Relaxed structures: amorphous Si69H22N9 at 2.004 g/cm³

A learned potential made each cell by melting and quenching, and DFT then relaxed it at 0 K.

A cell of the glass, at a fixed density (H26N10Si81), relaxed in r2SCAN+rVV10:
117
Lattice="12.6469 0 0 0 12.6469 0 0 0 12.6469" pbc="T T T"
Si 0.358 7.586 0.089
H 12.122 10.194 0.102
N 10.201 11.822 0.192
N 0.051 3.611 0.331
Si 9.446 0.71 0.456
Si 10.969 3.433 0.511
Si 3.786 8.66 0.626
Si 9.364 5.994 0.839
Si 5.599 10.099 0.781
N 10.652 1.808 1.038
H 2.215 2.439 1.102
H 7.093 2.374 1.143
Si 7.792 9.306 1.051
Si 11.482 11.081 1.108
H 2.462 0.532 1.284
H 8.365 0.527 1.458
Si 1.686 11.944 1.532
N 12.626 12.35 1.472
N 10.169 4.597 1.589
Si 1.079 3.158 1.7
Si 5.276 4.862 1.811
Si 2.89 5.425 1.806
H 8.441 10.413 1.821
Si 11.735 1.025 2.147
H 5.286 10.804 2.052
Si 6.542 2.854 2.445
Si 8.124 7.466 2.49
Si 2.803 7.661 2.508
Si 0.459 7.933 2.467
N 1.767 4.406 2.678
N 0.113 2.226 2.789
Si 11.496 9.562 2.931
H 3.839 1.156 2.969
H 7.123 11.662 2.973
N 10.658 0.316 3.298
H 9.722 0.716 3.279
Si 10.143 4.415 3.368
Si 6.119 6.437 3.463
Si 5.146 1.408 3.629
Si 2.121 11.388 3.78
Si 9.634 8.552 4.038
H 5.138 10.82 3.952
Si 6.236 12.016 4.111
Si 12.114 3.127 4.182
Si 8.191 3.383 4.167
Si 1.203 4.714 4.311
Si 4.232 7.766 4.325
H 2.373 0.021 4.525
Si 12.601 6.636 4.461
Si 0.051 10.676 4.611
Si 3.853 10.103 4.7
Si 10.287 6.38 4.791
Si 11.069 12.29 4.871
Si 6.514 4.696 5.138
Si 5.104 2.799 5.515
N 2.497 4.87 5.505
Si 9.431 10.63 5.528
Si 11.433 1.749 5.972
Si 3.074 6.498 6.025
Si 7.277 11.301 6.052
H 2.039 2.394 6.249
Si 9.162 2.37 6.159
Si 3.075 3.462 6.403
Si 0.897 7.347 6.481
Si 0.299 9.57 6.65
Si 6.196 9.309 6.897
Si 4.208 10.619 6.93
Si 9.289 6.02 7.032
Si 7.95 0.637 7.132
N 9.844 10.517 7.231
Si 5.946 1.7 7.416
Si 6.78 5.424 7.365
H 9.02 10.631 7.822
Si 4.481 6.139 7.916
Si 9.959 3.888 7.971
Si 2.112 10.145 7.963
Si 11.058 9.618 8.084
Si 11.99 2.558 8.197
Si 4.513 12.634 8.154
H 8.549 0.337 8.467
H 3.206 0.54 8.616
Si 3.271 4.184 8.69
Si 0.468 6.533 8.727
Si 9.8 7.643 8.661
H 1.885 11.34 8.834
Si 6.504 3.443 8.89
Si 0.92 4.24 9.151
Si 6.112 9.243 9.259
Si 1.985 8.313 9.419
Si 4.261 7.799 9.55
Si 8.456 4.286 9.694
Si 12.363 0.656 9.764
H 1.199 0.789 9.915
Si 11.049 6.143 9.898
Si 5.632 11.482 9.91
Si 11.87 10.862 9.973
Si 7.956 7.936 10.134
H 6.915 12.207 10.153
Si 4.795 3.638 10.434
H 8.924 11.764 10.556
H 4.628 2.261 10.992
H 11.816 1.163 11.064
Si 0.886 9.445 11.171
Si 9.968 11.008 11.303
Si 7.815 5.798 11.449
Si 1.071 3.955 11.54
H 2.095 2.869 11.555
Si 4.068 6.949 11.681
H 8.855 1.227 11.842
H 10.342 3.644 11.829
Si 9.185 8.909 11.837
Si 4.552 11.604 11.948
Si 5.593 5.232 12.098
Si 10.82 7.18 12.065
Si 2.05 5.933 12.269
H 4.582 0.354 12.486
Si 2.515 10.499 12.469

A cell of the glass, at a fixed density (H25N11Si80), relaxed in r2SCAN+rVV10:
116
Lattice="12.6208 0 0 0 12.6208 0 0 0 12.6208" pbc="T T T"
Si 0.139 3.473 0.023
Si 0.803 7.893 0.001
Si 5.752 0.24 0.13
Si 8.732 7.486 0.111
H 2.2 7.48 0.298
H 6.111 9.405 0.42
Si 0.467 1.149 0.484
Si 5.803 5.167 0.506
Si 0.402 10.245 0.513
H 6.098 6.634 0.622
Si 3.913 2.677 0.666
N 12.249 6.944 0.937
H 3.628 10.519 0.888
Si 8.963 10.896 0.911
Si 7.776 3.956 1.026
Si 9.169 0.588 1.245
Si 10.823 8.011 1.21
Si 12.204 5.299 1.545
H 5.569 12.407 1.507
Si 8.918 5.847 1.713
Si 2.266 1.533 1.912
Si 11.482 0.37 2.017
N 10.559 5.219 2.176
Si 4.353 4.486 2.267
H 6.036 9.012 2.337
H 2.368 7.134 2.409
H 4.848 11.062 2.527
N 0.897 4.896 2.659
Si 0.219 11.076 2.852
Si 2.357 5.796 3.053
Si 1.15 3.207 3.233
Si 8.03 3.251 3.247
Si 8.936 10.153 3.199
Si 7.824 0.928 3.388
Si 2.188 12.309 3.392
Si 11.667 2.171 3.48
Si 10.281 4.032 3.452
Si 7.663 6.69 3.639
Si 10.6 8.498 3.564
Si 6.871 8.945 3.567
Si 4.356 11.516 3.848
Si 6.288 4.689 3.943
Si 5.614 0.844 4.346
Si 4.693 3.049 4.282
H 1.82 0.361 4.679
Si 9.175 12.078 4.685
Si 2.54 3.392 5.134
Si 9.415 6.97 5.126
Si 5.185 9.667 5.081
H 4.147 8.599 5.171
Si 12.234 10.044 5.161
H 10.89 10.725 5.187
Si 10.712 1.145 5.356
Si 2.174 5.681 5.395
Si 10.583 4.94 5.615
H 3.202 6.375 6.223
N 0.422 11.174 6.386
Si 12.492 0.222 6.521
Si 0.05 5.775 6.511
H 6.582 5.996 6.493
H 5.627 9.999 6.465
Si 1.411 1.954 6.55
Si 5.915 1.023 6.725
Si 9.649 2.963 6.692
Si 11.913 8.179 6.838
Si 8.961 10.848 6.754
Si 9.501 8.512 6.907
Si 7.329 2.843 7.104
H 2.566 9.999 7.508
Si 6.555 4.984 7.589
Si 0.525 3.666 7.898
Si 1.263 10.634 7.864
Si 7.302 12.028 8.008
H 3.252 5.021 8.299
Si 4.485 2.025 8.439
N 9.834 2.872 8.452
Si 4.556 4.395 8.649
Si 2.183 1.868 8.731
H 11.036 5.52 8.72
Si 9.967 11.895 8.677
N 8.576 0.35 8.764
Si 11.889 0.508 8.751
Si 12.45 9.08 8.947
Si 8.395 2.05 9.056
Si 11.426 2.719 9.133
Si 8.841 8.624 9.198
H 3.925 11.868 9.222
N 6.459 11.262 9.335
Si 1.284 12.377 9.473
H 6.313 7.012 9.568
Si 7.159 5.782 9.699
N 5.402 1.311 9.788
H 1.553 6.549 9.828
H 5.655 8.893 9.979
Si 6.903 9.705 10.028
Si 5.157 12.209 9.973
Si 10.534 10.01 10.051
Si 11.109 5.783 10.199
Si 0.367 7.289 10.371
H 2.497 3.875 10.521
Si 9.069 6.759 10.554
N 7.879 2.267 10.757
Si 5.517 4.595 10.813
Si 6.102 2.391 10.979
Si 11.013 3.613 11.2
H 3.301 9.806 11.231
N 4.907 11.841 11.642
Si 1.389 11.999 11.805
Si 2.36 3.993 11.991
Si 8.952 2.574 12.125
Si 3.461 11.003 12.115
H 7.162 0.186 12.307
H 2.657 5.41 12.362
Si 7.446 9.508 12.389
N 5.342 1.915 12.539
Si 10.842 9.988 12.48

A cell of the glass, at a fixed density (H26N10Si80), relaxed in r2SCAN+rVV10:
116
Lattice="12.5982 0 0 0 12.5982 0 0 0 12.5982" pbc="T T T"
Si 0.97 10.74 0.15
H 8.96 11.483 0.247
Si 5.292 10.698 0.52
Si 3.481 12.226 0.603
Si 4.957 4.57 0.67
Si 4.674 8.431 0.815
Si 0.438 8.574 1.035
H 9.489 1.174 1.078
H 0.123 5.549 1.15
N 2.127 11.372 1.329
Si 1.552 2.526 1.368
Si 11.454 4.775 1.355
Si 8.631 8.601 1.464
Si 10.848 0.795 1.568
Si 8.697 10.97 1.646
H 2.205 1.28 1.848
Si 5.159 1.114 1.882
Si 2.61 8.297 1.996
Si 8.39 3.832 2.059
Si 6.531 7.707 2.083
Si 12.033 2.684 2.248
Si 3.172 4.154 2.175
Si 6.64 5.332 2.18
Si 6.544 11.748 2.232
Si 2.401 10.589 2.873
Si 9.952 5.302 3.067
Si 10.461 11.647 3.065
Si 12.023 8.369 3.24
Si 2.754 6.309 3.259
H 3.743 11.048 3.331
Si 9.758 7.642 3.382
Si 4.648 2.79 3.612
H 8.221 1.65 3.905
N 11.982 2.873 3.979
N 1.271 11.133 4.103
Si 12.223 10.489 4.239
Si 5.905 4.808 4.371
Si 6.266 8.311 4.364
Si 6.684 10.732 4.354
Si 0.86 6.951 4.498
N 1.802 1.382 4.552
H 1.728 3.903 4.737
Si 10.986 4.056 4.835
Si 0.825 2.725 4.896
Si 4.444 6.611 4.891
Si 9.038 11.41 4.957
Si 3.411 1.593 5.248
Si 8.519 1.188 5.295
Si 1.654 12.394 5.264
Si 8.39 7.698 5.44
H 2.525 9.513 5.846
N 3.331 12.503 5.806
Si 12.426 5.497 6.034
Si 6.873 12.364 6.04
Si 7.383 5.683 6.186
Si 1.898 8.208 6.209
N 9.864 10.503 6.199
H 0.404 2.672 6.314
H 3.448 2.428 6.483
Si 9.84 2.747 6.508
Si 11.584 10.544 6.638
H 5.093 9.108 6.699
Si 10.857 6.892 7.01
Si 8.809 9.419 7.085
Si 0.299 12.38 7.247
Si 3.391 6.751 7.298
Si 12.501 8.515 7.368
Si 3.811 12.076 7.421
H 2.186 3.701 7.529
Si 1.662 5.094 7.528
Si 5.141 10.205 7.709
H 4.736 0.574 7.847
Si 8.525 4.306 7.783
Si 11.42 1.559 7.86
H 5.574 3.147 7.875
Si 5.727 6.298 7.906
Si 7.309 11.036 7.885
H 12.2 2.636 8.539
Si 6.342 4.144 8.676
N 9.524 9.056 8.657
H 10.591 0.915 8.934
H 1.112 5.28 8.917
Si 9.895 5.899 8.949
Si 10.925 10.1 9.036
Si 2.011 12.036 8.998
H 5.505 1.604 9.47
Si 2.686 7.629 9.663
Si 6.422 7.703 9.711
Si 0.31 8.634 9.728
Si 8.838 7.905 9.813
H 8.131 0.718 9.947
Si 4.934 9.61 9.905
Si 8.057 11.825 10.048
H 6.156 3.881 10.13
N 3.304 9.146 10.354
Si 1.868 10.198 10.493
H 2.953 5.479 10.625
Si 5.012 1.096 10.769
H 0.28 2.767 10.906
N 3.219 6.435 10.857
Si 2.752 0.635 10.999
H 5.982 6.77 11.007
Si 10.16 11.027 11.047
Si 5.944 11.471 11.031
Si 11.041 5.732 11.055
H 8.205 4.712 11.451
H 9.294 2.608 11.735
Si 11.919 7.775 11.688
Si 0.867 1.736 11.812
Si 9.748 8.756 11.884
Si 4.506 6.544 11.992
Si 11.908 12.401 12.272
H 7.226 2.482 12.436
Si 9.066 3.928 12.396
N 10.652 4.747 12.372
Si 5.745 2.405 12.586

A cell of the glass, at a fixed density (H25N11Si80), relaxed in r2SCAN+rVV10:
116
Lattice="12.6208 0 0 0 12.6208 0 0 0 12.6208" pbc="T T T"
Si 2.863 1.325 0.146
Si 4.799 4.827 0.092
N 5.581 6.414 0.145
H 2.393 12.532 0.081
Si 11.818 5.429 0.608
N 8.207 5.702 0.584
Si 8.133 11.469 0.664
H 1.355 3.857 0.792
Si 6.549 9.658 0.858
Si 4.993 1.413 1.224
Si 8.527 4.066 1.169
Si 11.586 10.804 1.204
Si 6.868 6.574 1.308
Si 1.932 7.983 1.381
Si 1.483 2.608 1.609
N 7.171 8.243 1.664
Si 10.479 8.855 1.733
H 5.571 10.377 1.714
Si 11.785 1.941 1.8
Si 10.635 3.999 2.139
H 2.062 11.031 2.064
Si 0.99 9.998 2.153
H 4.865 0.384 2.307
Si 4.972 3.569 2.288
Si 0.535 6.32 2.286
H 6.585 5.914 2.589
H 4.645 6.857 2.806
Si 8.44 8.576 2.849
Si 8.816 12.233 2.847
Si 11.167 12.513 2.825
Si 3.721 8.016 2.891
H 4.482 9.286 2.928
Si 7.363 3.607 3.122
Si 11.595 7.656 3.378
Si 2.753 3.485 3.475
H 2.84 12.21 3.676
Si 7.898 1.5 3.958
Si 9.524 4.577 4.153
Si 1.596 5.472 4.218
Si 9.524 6.902 4.16
Si 8.288 10.489 4.334
Si 0.474 9.135 4.408
H 4.843 1.135 4.701
Si 2.352 7.67 4.727
H 9.046 1.717 4.909
Si 2.08 12.527 4.913
Si 12.32 12.41 4.953
Si 2.14 2.198 5.382
Si 6.13 1.025 5.451
H 6.179 4.974 5.459
H 5.354 10.55 5.732
Si 6.605 11.354 5.843
Si 12.422 1.956 5.966
Si 11.03 3.896 6.019
H 2.589 11.646 6.007
H 2.982 7.786 6.073
Si 9.761 10.002 6.118
Si 12.041 10.395 6.227
Si 0.342 5.246 6.276
Si 9.546 7.66 6.335
H 2.962 2.627 6.562
Si 5.783 4.794 6.889
H 4.321 5.072 7.002
Si 11.713 7.067 7.039
H 0.019 8.238 7.064
Si 6.087 2.455 7.397
H 4.558 7.68 7.518
N 7.196 11.23 7.501
N 6.577 6.057 7.832
Si 9.567 4.333 7.864
Si 8.33 6.366 7.866
H 4.831 10.192 7.919
Si 8.919 11.272 7.928
Si 12.228 1.264 8.229
Si 8.273 2.452 8.269
Si 5.625 7.373 8.482
Si 6.167 10.322 8.539
Si 9.928 0.775 8.608
N 6.724 8.692 8.74
Si 1.126 5.025 8.775
H 2.674 8.024 8.771
Si 11.935 10.164 8.999
Si 11.89 6.425 9.275
Si 4.971 1.896 9.497
Si 8.184 8.083 9.512
H 7.659 0.407 9.647
Si 0.646 2.911 9.682
N 2.565 5.585 9.697
Si 0.453 12.151 9.684
Si 9.653 9.95 9.751
Si 3.089 7.245 9.971
Si 10.178 4.962 10.136
N 4.847 7.208 10.06
N 5.983 11.131 10.055
Si 6.35 0.183 10.324
Si 8.016 3.502 10.306
H 3.845 9.769 10.3
Si 2.797 2.283 10.58
Si 11.013 0.222 10.672
Si 5.737 3.794 10.714
Si 12.312 8.278 10.657
Si 3.476 4.526 10.767
N 7.576 7.301 10.982
Si 4.904 10.342 11.143
Si 11.804 3.818 11.399
Si 5.882 7.488 11.434
H 2.113 9.756 11.615
Si 8.852 6.405 11.747
Si 1.851 8.287 11.678
Si 10.061 11.113 11.885
N 5.697 9.107 12.053
H 4.379 11.348 12.096
Si 8.55 2.353 12.249
Si 10.852 1.882 12.256
Si 10.814 7.511 12.426
Si 6.878 0.713 12.537

A cell of the glass, at a fixed density (H26N10Si80), relaxed in r2SCAN+rVV10:
116
Lattice="12.5982 0 0 0 12.5982 0 0 0 12.5982" pbc="T T T"
Si 2.582 4.945 0.043
Si 2.979 10.745 0.143
Si 12.114 0.284 0.239
Si 9.914 10.414 0.393
H 6.7 0.444 0.531
Si 6.18 6.854 0.682
N 7.22 8.332 0.728
Si 12.267 10.6 0.807
Si 1.964 7.417 0.994
Si 5.784 1.453 1.171
N 11.65 5.121 1.226
Si 8.665 3.481 1.286
N 1.825 4.273 1.516
Si 1.48 2.515 1.601
H 8.036 12.421 1.725
Si 0.638 5.535 1.847
Si 4.74 10.505 1.751
Si 11.88 1.828 2.045
Si 10.782 3.889 2.127
Si 6.904 9.465 2.081
Si 1.607 11.17 2.087
Si 8.641 11.144 2.201
Si 4.543 0.079 2.556
Si 7.083 2.581 2.739
Si 5.426 6.576 2.871
Si 2.318 0.68 3.004
Si 3.204 7.547 2.972
H 0.421 5.717 3.308
Si 3.142 9.839 3.328
Si 6.053 4.439 3.801
H 11.033 7.174 3.906
Si 11.032 1.358 4.185
Si 6.448 8.277 4.178
Si 9.527 12.074 4.206
Si 10.2 3.702 4.405
Si 7.694 0.99 4.483
Si 5.689 12.445 4.572
H 1.447 3.873 4.814
Si 8.062 4.799 4.997
Si 2.557 7.085 5.146
Si 1.998 0.155 5.341
Si 10.524 7.226 5.312
Si 8.187 7.196 5.41
Si 5.804 10.242 5.406
Si 2.381 4.79 5.543
Si 2.841 10.46 5.586
H 4.917 0.532 5.661
H 7.872 1.775 5.743
Si 4.731 4.665 5.691
Si 12.475 0.982 6.045
Si 4.786 7.026 6.03
H 2.877 1.022 6.198
Si 10.176 10.79 6.167
Si 10.62 5.053 6.293
N 4.36 10.168 6.419
H 6.922 10.279 6.393
Si 1.443 8.731 6.452
H 0.241 2.328 6.602
Si 11.629 8.876 6.598
H 8.938 10.202 6.762
H 9.765 1.018 7.264
Si 8.515 4.659 7.332
H 6.102 2.135 7.436
Si 10.847 0.005 7.451
H 3.078 2.799 7.5
Si 5.396 3.438 7.537
Si 1.615 5.653 7.534
H 5.368 12.485 7.621
Si 7.804 6.809 7.762
Si 11.962 5.686 8.019
Si 4.648 10.305 8.108
Si 5.564 7.4 8.209
N 3.74 3.014 8.253
N 5.305 11.86 8.416
Si 2.2 7.698 8.523
H 5.939 4.225 8.667
N 5.755 9.1 8.696
H 8.829 1.857 8.849
H 3.798 2.175 8.845
Si 11.295 7.9 8.807
H 3.346 10.154 8.811
H 12.552 1.217 9.212
Si 8.772 3.288 9.261
Si 0.626 4.301 9.407
Si 3.045 4.402 9.376
H 9.886 10.478 9.388
Si 9.033 7.581 9.6
Si 10.742 11.682 9.626
H 6.98 0.741 9.754
Si 3.959 6.598 9.774
H 12.102 11.135 9.943
H 2.527 12.048 9.895
Si 5.861 12.387 9.938
Si 12.582 2.255 10.284
Si 0.624 7.975 10.25
Si 6.441 9.322 10.279
N 8.049 8.73 10.529
N 4.66 0.649 10.842
N 6.281 10.956 10.774
Si 10.552 3.234 10.906
Si 7.18 3.178 10.998
Si 0.794 5.794 11.175
H 5.577 8.552 11.203
Si 3.069 12.536 11.199
Si 3.161 3.226 11.351
Si 5.133 2.165 11.626
Si 9.391 6.391 11.606
H 6.292 11.064 11.788
Si 10.061 12.49 11.76
Si 1.505 1.559 11.968
Si 8.943 1.975 12.077
Si 11.316 5.201 12.088
Si 3.964 6.841 12.25
Si 8.59 8.525 12.226
Si 1.201 9.233 12.244
Si 7.599 5.073 12.429

A cell of the glass, at a fixed density (H25N11Si80), relaxed in r2SCAN+rVV10:
116
Lattice="12.6208 0 0 0 12.6208 0 0 0 12.6208" pbc="T T T"
H 8.09 9.463 0.014
Si 8.274 6.486 0.105
Si 9.262 8.561 0.236
Si 2.919 9.09 0.219
Si 1.554 7.139 0.314
Si 12.469 3.415 0.47
Si 3.391 2.033 0.66
Si 1.947 11.24 0.68
Si 7.638 2.109 0.789
Si 2.091 3.895 0.862
Si 5.483 3.035 1.293
N 7.508 0.474 1.401
Si 6.098 12.045 1.381
Si 9.023 12.175 1.433
Si 12.357 10.865 1.535
Si 6.443 6.941 1.659
Si 4.785 5.228 1.826
Si 9.387 3.457 1.881
Si 3.207 0.135 2.085
N 6.568 10.553 2.093
N 4.954 0.154 2.44
Si 11.081 0.195 2.375
Si 9.411 8.697 2.489
H 5.821 10.024 2.538
Si 11.499 2.531 2.59
Si 1.57 6.939 2.703
Si 3.124 8.694 2.812
Si 8.138 10.543 2.819
Si 2.686 4.834 2.965
H 4.486 8.071 3.004
Si 5.457 1.7 3.206
Si 11.369 9.593 3.271
Si 8.02 7.188 3.438
Si 9.117 5.136 3.542
H 4.255 2.132 3.971
Si 12.518 7.786 4.17
H 8.445 1.308 4.337
H 8.078 10.985 4.256
Si 2.4 12.293 4.262
Si 10.883 11.633 4.411
Si 7.215 1.991 4.841
Si 2.964 10.015 4.808
Si 2.076 3.556 4.88
Si 10.76 6.325 4.852
Si 12.403 2.876 5.047
H 5.36 5.366 5.035
H 5.932 8.871 5.114
Si 0.376 11.555 5.286
Si 8.328 4.081 5.47
Si 8.907 7.676 5.618
Si 2.765 1.479 5.749
Si 0.858 9.248 5.815
H 9.586 3.386 5.913
H 2.344 4.481 6.029
Si 4.801 9.234 6.029
H 6.8 1.279 6.087
H 2.638 7.007 6.343
Si 11.772 4.88 6.407
Si 0.614 0.882 6.538
Si 5.463 5.604 6.525
Si 9.728 11.89 6.483
H 4.021 1.471 6.555
H 0.491 5.465 6.711
Si 7.736 6.053 6.846
Si 3.947 7.295 7.017
Si 9.8 9.58 6.968
H 5.023 12.145 7.085
N 5.152 4.221 7.516
H 7.011 10.889 7.526
H 5.819 3.46 7.566
H 4.207 3.872 7.615
Si 11.967 8.712 7.633
Si 5.521 10.823 7.556
H 8.615 3.406 7.843
N 10.942 4.995 7.992
N 0.036 0.768 8.169
Si 10.857 0.59 8.343
H 1.61 11.1 8.274
H 7.045 0.803 8.474
N 10.862 2.373 8.457
H 0.819 3.364 8.525
Si 9.862 3.74 8.58
Si 10.836 6.578 8.753
Si 12.529 2.302 9.041
Si 8.436 6.899 8.967
Si 9.1 9.149 9.206
N 12.379 9.507 9.156
H 2.286 6.253 9.327
Si 3.415 7.236 9.308
Si 1.109 10.554 9.567
Si 4.7 10.514 9.719
Si 7.095 0.4 9.91
H 3.078 2.216 10.065
Si 11.295 8.755 10.312
N 11.561 6.977 10.35
Si 2.875 9.264 10.358
Si 8.019 10.868 10.431
Si 8.796 4.076 10.62
H 0.776 5.148 10.632
Si 7.255 5.867 10.717
Si 10.399 0.663 10.772
Si 5.047 12.482 10.905
Si 4.932 6.494 10.96
Si 3.165 1.154 11.117
Si 8.409 1.876 11.161
Si 1.282 12.375 11.279
Si 12.425 1.661 11.356
Si 12.53 6.029 11.468
Si 6.108 10.17 11.575
Si 9.681 11.457 11.918
Si 11.193 9.776 12.35
N 5.521 11.656 12.413
N 11.636 4.892 12.502
Si 9.881 4.758 12.607
Si 3.393 5.634 12.573
Si 5.264 8.245 12.599
